Relaxed structures: Fm-3m MgS(100) on C2/m Ga2O3(100)

5 cells of MgS(100) on 4 of Ga2O3(100), with [031] along [021]; the film is strained by +5.0% and +0.3% in the plane and −1.3% along its normal. The learned potential PET-MAD placed the film on the substrate, for up to three pairs of terminations. DFT then relaxed up to 6 Å on each side of the interface, with the rest of the substrate held and the rest of the film rigid, and the same atoms of each slab alone.

The interface (64 Ga, 35 Mg, 96 O and 35 S atoms), relaxed in r2SCAN+rVV10:
230
Lattice="6.0793 5.807 0 -6.0793 5.807 0 0 0 53.76" pbc="T T F"
O -4.562 7.026 6.933
O -1.522 7.026 6.933
O 1.518 7.026 6.933
O 4.557 7.026 6.933
O -4.56 4.522 6.951
O -1.52 4.522 6.951
O 1.52 4.522 6.951
O 4.559 4.522 6.951
Ga -3.042 5.777 7.21
Ga -0.002 5.777 7.21
Ga 3.038 5.777 7.21
Ga -0.002 11.584 7.21
Ga -1.52 2.866 7.811
Ga 1.519 2.866 7.811
Ga -1.52 8.673 7.811
Ga 1.519 8.673 7.811
O 0 2.854 8.873
O -3.04 8.661 8.873
O 0 8.661 8.873
O 3.039 8.661 8.873
O -3.04 5.8 9.101
O 0 5.8 9.101
O 3.04 5.8 9.101
O 0 11.607 9.101
Ga -4.559 5.769 10.115
Ga -1.52 5.769 10.115
Ga 1.52 5.769 10.115
Ga 4.559 5.769 10.115
Ga -3.042 2.958 10.821
Ga -0.002 2.958 10.821
Ga 3.038 2.958 10.821
Ga -0.002 8.765 10.821
O -1.521 1.573 11.026
O 1.519 1.573 11.026
O -1.522 4.153 10.956
O 1.518 4.153 10.956
O -1.521 7.38 11.026
O 1.519 7.38 11.026
O -1.522 9.96 10.956
O 1.518 9.96 10.956
O 0 2.749 12.845
O -3.04 8.556 12.845
O 0 8.556 12.845
O 3.04 8.556 12.845
O 0 0.141 12.933
O -3.04 5.948 12.933
O 0 5.948 12.933
O 3.04 5.948 12.933
Ga -4.559 7.16 13.013
Ga -1.52 7.16 13.013
Ga 1.52 7.16 13.013
Ga 4.559 7.16 13.013
Ga -3.04 4.341 13.82
Ga 0 4.341 13.82
Ga 3.04 4.341 13.82
Ga 0 10.148 13.82
O -1.52 1.485 14.943
O 1.52 1.485 14.943
O -1.52 4.299 14.859
O 1.52 4.299 14.859
O -1.52 7.292 14.943
O 1.52 7.292 14.943
O -1.52 10.106 14.859
O 1.52 10.106 14.859
Ga 0 1.442 15.982
Ga -3.04 7.249 15.982
Ga 0 7.249 15.982
Ga 3.04 7.249 15.982
Ga -4.559 4.431 16.79
Ga -1.52 4.431 16.79
Ga 1.52 4.431 16.79
Ga 4.559 4.431 16.79
O -3.04 5.643 16.869
O 0 5.643 16.869
O 3.04 5.643 16.869
O 0 11.45 16.869
O -3.04 3.035 16.957
O 0 3.035 16.957
O 3.04 3.035 16.957
O 0 8.842 16.957
O -1.52 4.206 18.786
O 1.52 4.206 18.786
O -1.52 10.013 18.786
O 1.52 10.013 18.786
O -1.52 1.599 18.874
O 1.52 1.599 18.874
O -1.52 7.405 18.874
O 1.52 7.405 18.874
Ga 0 2.811 18.954
Ga -3.04 8.618 18.954
Ga 0 8.618 18.954
Ga 3.04 8.618 18.954
Ga -4.559 5.799 19.762
Ga -1.52 5.799 19.762
Ga 1.52 5.799 19.762
Ga 4.559 5.799 19.762
O -3.04 5.756 20.801
O 0 5.756 20.801
O 3.04 5.756 20.801
O 0 11.563 20.801
O -3.04 2.943 20.884
O 0 2.943 20.884
O 3.04 2.943 20.884
O 0 8.749 20.884
Ga -1.52 2.9 21.923
Ga 1.52 2.9 21.923
Ga -1.52 8.707 21.923
Ga 1.52 8.707 21.923
Ga 0 0.081 22.731
Ga -3.04 5.888 22.731
Ga 0 5.888 22.731
Ga 3.04 5.888 22.731
O -4.559 7.1 22.811
O -1.52 7.1 22.811
O 1.52 7.1 22.811
O 4.559 7.1 22.811
O -4.559 4.492 22.899
O -1.52 4.492 22.899
O 1.52 4.492 22.899
O 4.559 4.492 22.899
O -3.03 5.632 24.7
O 0.025 5.67 24.724
O 3.029 5.696 24.742
O -0.028 11.47 24.728
O -3.023 3.034 24.826
O -0.02 3.064 24.791
O 3.028 3.106 24.754
O 0.024 8.887 24.826
Ga -1.517 4.263 24.908
Ga 1.503 4.284 24.906
Ga -1.525 10.091 24.888
Ga 1.546 10.063 24.89
Ga -3.04 7.278 25.542
Ga -0.087 1.464 25.666
Ga 0.088 7.265 25.675
Ga 3.042 7.26 25.763
O -4.569 7.214 26.534
O -1.512 7.249 26.538
O -4.5 4.324 26.829
O 1.483 4.434 26.844
O 4.508 4.436 26.82
O 4.543 7.227 26.825
O 1.542 7.263 26.828
O -1.485 4.325 26.853
Ga 0.002 10.17 27.764
Ga -2.994 4.326 27.9
Ga 2.998 4.405 27.886
Ga 0.001 4.364 27.956
Ga -4.517 7.202 28.39
Ga -1.562 7.321 28.394
O -3.001 6.024 28.62
O -3.077 8.507 28.583
O 0.091 0.122 28.727
O -0.087 8.593 28.71
Ga -1.415 1.417 28.801
O 0.122 2.673 28.767
O -0.122 6.044 28.79
Ga 1.419 7.295 28.806
O -2.887 2.813 29.036
O 2.892 5.9 29.04
Mg -2.55 3.242 31.217
Mg 2.557 5.45 31.211
S 4.869 6.766 31.288
S 1.216 7.738 31.283
S 0.007 4.341 31.439
S -2.345 8.942 31.445
Mg 0.003 10.154 31.426
S -3.729 5.547 31.459
Mg 1.213 2.124 31.59
Mg -1.202 6.556 31.578
S -2.463 3.176 33.928
S 2.47 5.51 33.924
S 1.193 2.015 34.033
Mg 0.004 4.343 33.953
Mg -3.675 5.48 33.969
S -1.183 6.671 34.027
Mg 4.818 6.696 33.969
Mg 1.267 7.797 33.969
Mg -2.396 9.01 33.964
S 0.001 10.149 33.957
Mg 1.219 2.02 36.535
Mg -2.428 3.181 36.535
S 0.004 4.343 36.535
S -3.644 5.504 36.535
Mg 2.435 5.504 36.535
Mg -1.212 6.665 36.535
S 4.867 6.665 36.535
S 1.22 7.827 36.535
S -2.428 8.988 36.535
Mg 0.004 10.15 36.535
S 1.219 2.02 39.092
S -2.428 3.181 39.092
Mg 0.004 4.343 39.092
Mg -3.644 5.504 39.092
S 2.435 5.504 39.092
S -1.212 6.665 39.092
Mg 4.867 6.665 39.092
Mg 1.22 7.827 39.092
Mg -2.428 8.988 39.092
S 0.004 10.15 39.092
Mg 1.219 2.02 41.65
Mg -2.428 3.181 41.65
S 0.004 4.343 41.65
S -3.644 5.504 41.65
Mg 2.435 5.504 41.65
Mg -1.212 6.665 41.65
S 4.867 6.665 41.65
S 1.22 7.827 41.65
S -2.428 8.988 41.65
Mg 0.004 10.15 41.65
S 1.217 2.018 44.179
S -2.43 3.179 44.179
S 2.433 5.502 44.179
S -1.214 6.663 44.179
S 0.001 10.147 44.179
Mg 0.008 4.345 44.25
Mg -3.639 5.507 44.25
Mg 4.872 6.668 44.25
Mg 1.224 7.829 44.25
Mg -2.423 8.991 44.25
Mg 1.218 2.023 46.655
Mg -2.43 3.184 46.655
Mg 2.433 5.507 46.655
Mg -1.214 6.669 46.655
Mg 0.002 10.153 46.655
S 0.002 4.342 46.831
S -3.645 5.503 46.831
S 4.866 6.665 46.831
S 1.218 7.826 46.831
S -2.429 8.988 46.831

The strained slab of Fm-3m MgS(100) alone (35 Mg and 35 S atoms), relaxed in r2SCAN+rVV10:
70
Lattice="6.0793 5.807 0 -6.0793 5.807 0 0 0 28.8" pbc="T T F"
S 0.005 4.333 6.661
S -3.643 5.494 6.661
S 4.868 6.656 6.661
S 1.221 7.817 6.661
S -2.427 8.979 6.661
Mg 1.218 2.013 6.837
Mg -2.429 3.174 6.837
Mg 2.434 5.497 6.837
Mg -1.214 6.658 6.837
Mg 0.002 10.143 6.837
Mg 0.006 4.334 9.242
Mg -3.642 5.495 9.242
Mg 4.869 6.657 9.242
Mg 1.222 7.818 9.242
Mg -2.426 8.979 9.242
S 1.221 2.009 9.314
S -2.426 3.171 9.314
S 2.437 5.494 9.314
S -1.21 6.655 9.314
S 0.006 10.139 9.314
Mg 1.223 2.011 11.842
Mg -2.425 3.173 11.842
S 0.007 4.334 11.842
S -3.641 5.495 11.842
Mg 2.438 5.495 11.842
Mg -1.209 6.657 11.842
S 4.87 6.657 11.842
S 1.223 7.818 11.842
S -2.425 8.979 11.842
Mg 0.007 10.141 11.842
S 1.223 2.011 14.4
S -2.425 3.173 14.4
Mg 0.007 4.334 14.4
Mg -3.641 5.495 14.4
S 2.438 5.495 14.4
S -1.209 6.657 14.4
Mg 4.87 6.657 14.4
Mg 1.223 7.818 14.4
Mg -2.425 8.979 14.4
S 0.007 10.141 14.4
Mg 1.223 2.011 16.957
Mg -2.425 3.173 16.957
S 0.007 4.334 16.957
S -3.641 5.495 16.957
Mg 2.438 5.495 16.957
Mg -1.209 6.657 16.957
S 4.87 6.657 16.957
S 1.223 7.818 16.957
S -2.425 8.979 16.957
Mg 0.007 10.141 16.957
S 1.22 2.009 19.486
S -2.427 3.17 19.486
S 2.436 5.493 19.486
S -1.211 6.654 19.486
S 0.005 10.139 19.486
Mg 0.011 4.336 19.558
Mg -3.636 5.498 19.558
Mg 4.875 6.659 19.558
Mg 1.227 7.821 19.558
Mg -2.42 8.982 19.558
Mg 1.221 2.014 21.963
Mg -2.427 3.176 21.963
Mg 2.437 5.498 21.963
Mg -1.211 6.66 21.963
Mg 0.005 10.144 21.963
S 0.005 4.333 22.139
S -3.642 5.495 22.139
S 4.869 6.656 22.139
S 1.221 7.817 22.139
S -2.426 8.979 22.139
